Relaxed surfaces of Ti3SbN (Cmcm)

Miller indices refer to the conventional cell with roughly a = 3.3 Å, b = 11.2 Å, c = 8.2 Å. A slab's termination, or an adsorbate's site, needn't be the most stable one. Unless it was free, the lattice is the bulk crystal's, which may come from another functional.

A (130) slab (6 N, 6 Sb and 18 Ti atoms), relaxed in RPBE:
30
Lattice="7.4908 0 0 0 8.2888 0 0 0 20.7972" pbc="T T F"
Sb 2.205 6.217 7.071
Sb 1.012 2.072 7.81
Ti 7.245 4.64 7.804
Ti 7.245 7.793 7.804
Ti 4.873 6.217 7.859
N 5.277 4.149 8.005
N 5.277 8.284 8.005
Ti 5.625 2.072 8.296
Ti 3.295 0.415 8.368
Ti 3.295 3.729 8.368
Sb 7.461 6.217 9.947
Ti 2.77 6.217 9.996
Ti 5.212 4.589 10.235
Ti 5.212 7.844 10.235
N 3.173 0 10.399
N 3.173 4.144 10.399
Ti 1.134 0.445 10.563
Ti 1.134 3.699 10.563
Ti 3.576 2.072 10.801
Sb 6.375 2.072 10.85
Ti 3.051 4.56 12.429
Ti 3.051 7.874 12.429
Ti 0.721 6.217 12.501
N 1.069 0.004 12.792
N 1.069 4.14 12.792
Ti 1.473 2.072 12.938
Ti 6.592 0.495 12.993
Ti 6.592 3.649 12.993
Sb 5.334 6.217 12.987
Sb 4.141 2.072 13.726

A (130) slab with O added as an adsorbate (6 N, 1 O, 6 Sb and 18 Ti atoms), relaxed in RPBE with the first 16 atoms held:
31
Lattice="7.4908 0 0 0 8.2888 0 0 0 20.7972" pbc="T T F"
Sb 2.205 6.217 5.821
Sb 1.012 2.072 6.56
Ti 7.245 4.64 6.554
Ti 4.873 6.217 6.609
Ti 7.245 7.793 6.554
N 5.277 4.149 6.755
N 5.277 8.284 6.755
Ti 5.625 2.072 7.046
Ti 3.295 0.415 7.118
Ti 3.295 3.729 7.118
Ti 2.77 6.217 8.746
Sb 7.461 6.217 8.697
Ti 5.212 4.589 8.985
Ti 5.212 7.844 8.985
N 3.173 0 9.149
N 3.173 4.144 9.149
Ti 1.132 0.465 9.341
Ti 1.132 3.679 9.341
Ti 3.566 2.072 9.518
Sb 6.35 2.072 9.624
Ti 3.1 4.565 11.175
Ti 0.738 6.217 11.237
Ti 3.1 7.868 11.175
N 1.144 4.178 11.496
N 1.144 8.256 11.497
Ti 6.671 0.535 11.824
Ti 1.518 2.072 11.79
Ti 6.671 3.61 11.824
Sb 5.388 6.217 11.792
Sb 4.105 2.073 12.471
O 7.373 2.073 12.847
